Relaxed point defects in MnSi2 (Cmce)

Each is one defect in a periodic cell, named by the atoms that it adds and removes. Nearby atoms may have rearranged, and its site needn't be the most stable one. Unless it was free, the lattice is the bulk crystal's, which may come from another functional.

As in place of one Mn atom (AsMn23Si48, net moment 2 μB), relaxed in r2SCAN:
72
Lattice="-9.9215 0 0 4.9608 3.9522 7.9574 0 7.9044 -7.9574" pbc="T T T"
Si -6.343 8.057 -6.161
Si -3.578 8.057 -6.161
Si -8.682 8.297 -5.767
Si -1.239 8.297 -5.767
Mn -4.961 6.421 -5.41
Si -8.651 6.148 -4.409
Si -1.271 6.148 -4.409
Mn -7.819 3.963 -3.97
Mn -2.102 3.963 -3.97
Mn -7.078 7.92 -3.995
Mn -2.843 7.92 -3.995
Si -6.228 5.742 -3.556
Si -3.694 5.742 -3.556
Si -1.248 9.639 -3.556
Si 1.248 9.639 -3.556
Mn 0 5.396 -2.531
Mn -4.961 9.369 -2.508
Si -6.209 3.566 -2.216
Si -3.712 3.566 -2.216
Si -1.259 7.474 -2.216
Si 1.259 7.474 -2.216
Si -8.656 3.559 -1.755
Si -1.265 3.559 -1.755
Si -6.221 7.506 -1.798
Si -3.7 7.506 -1.798
Mn 0 9.333 -1.463
Mn 0 1.468 -1.41
Mn -4.961 5.413 -1.448
Si -6.378 1.711 -0.658
Si -3.544 1.711 -0.658
Si -1.28 5.711 -0.427
Si 1.28 5.711 -0.427
Si -3.689 9.682 -0.4
Si 3.689 9.682 -0.4
Mn -7.747 0.011 0.011
Mn -2.175 0.011 0.011
Mn -7.033 3.937 0.033
Mn -2.888 3.937 0.033
Mn -2.106 7.893 -0.008
Mn 2.106 7.893 -0.008
Si -6.207 6.165 0.406
Si -3.714 6.165 0.406
Si -1.269 10.046 0.395
Si 1.269 10.046 0.395
Si -8.646 2.166 0.453
Si -1.276 2.166 0.453
As -4.961 2.808 1.125
Mn 0 6.437 1.437
Mn -4.961 10.404 1.439
Si -1.237 4.338 1.765
Si 1.237 4.338 1.765
Si -3.712 8.307 1.793
Si 3.712 8.307 1.793
Si -1.262 8.296 2.202
Si 1.262 8.296 2.202
Si -6.316 4.584 2.256
Si -3.606 4.584 2.256
Mn 0 2.491 2.541
Mn -4.961 6.422 2.524
Si -1.252 6.131 3.578
Si 1.252 6.131 3.578
Si -6.337 2.161 3.773
Si -3.585 2.161 3.773
Mn -2.117 3.948 3.961
Mn 2.117 3.948 3.961
Si -3.71 5.765 4.433
Si 3.71 5.765 4.433
Mn 0 5.425 5.46
Si -3.692 3.583 5.824
Si 3.692 3.583 5.824
Si -1.233 3.513 6.151
Si 1.233 3.513 6.151

As in place of one Si atom (AsMn24Si47, net moment 1.3 μB), relaxed in r2SCAN:
72
Lattice="-9.9215 0 0 4.9608 3.9522 7.9574 0 7.9044 -7.9574" pbc="T T T"
Mn -2.105 7.903 -7.957
Si -6.214 8.319 -6.171
Si -3.701 8.318 -6.178
Si -1.257 8.32 -5.758
Si -8.658 8.257 -5.705
Mn -4.96 6.459 -5.423
Si -8.656 6.123 -4.394
Si -1.267 6.139 -4.402
Mn -2.104 3.956 -3.974
Mn -7.062 7.902 -3.971
Mn -2.854 7.906 -3.98
Si -6.222 5.716 -3.555
Si -3.699 5.721 -3.556
Si -1.262 9.668 -3.558
Si 1.268 9.673 -3.553
Mn -0.007 5.407 -2.538
Mn -4.959 9.353 -2.534
Si -6.222 3.529 -2.206
Si -3.703 3.54 -2.197
Si -1.26 7.491 -2.201
Si 1.258 7.486 -2.197
Si -1.258 3.544 -1.777
Si -8.663 3.562 -1.827
Si -6.218 7.485 -1.776
Si -3.705 7.486 -1.781
Mn 0.004 1.452 -1.441
Mn -4.97 5.392 -1.441
Mn 0.002 9.353 -1.447
Si -6.164 1.751 -0.445
Si -3.69 1.767 -0.431
Si -1.269 5.727 -0.423
Si 1.253 5.717 -0.423
Si -3.699 9.669 -0.424
Si 3.698 9.667 -0.423
Mn -7.082 3.931 0.002
Mn -2.86 3.959 -0.004
Mn -2.11 7.907 -0.003
Mn 2.106 7.9 0.001
Mn -2.846 11.854 -0.001
Si -1.33 2.187 0.422
Si -6.231 6.131 0.423
Si -3.703 6.14 0.42
Si -1.258 10.087 0.42
Si 1.265 10.089 0.421
As -8.669 2.17 0.452
Mn -4.958 2.502 1.441
Mn -0.004 6.471 1.442
Mn -4.963 10.408 1.444
Si -1.262 4.376 1.775
Si 1.25 4.441 1.821
Si -3.706 8.318 1.773
Si 3.702 8.319 1.781
Si -6.218 4.362 2.199
Si -3.702 4.368 2.196
Si -1.259 8.328 2.196
Si 1.259 8.328 2.2
Mn 0.001 2.509 2.537
Mn -4.965 6.452 2.531
Si -6.221 2.186 3.558
Si -3.697 2.185 3.553
Si -1.258 6.141 3.552
Si 1.266 6.16 3.57
Mn -2.103 3.952 3.975
Mn 2.111 3.956 3.979
Mn -2.851 7.903 3.963
Si -3.695 5.718 4.392
Si 3.7 5.721 4.402
Mn 0.011 5.395 5.414
Si -3.697 3.53 5.75
Si 3.706 3.535 5.76
Si -1.253 3.531 6.171
Si 1.265 3.533 6.177
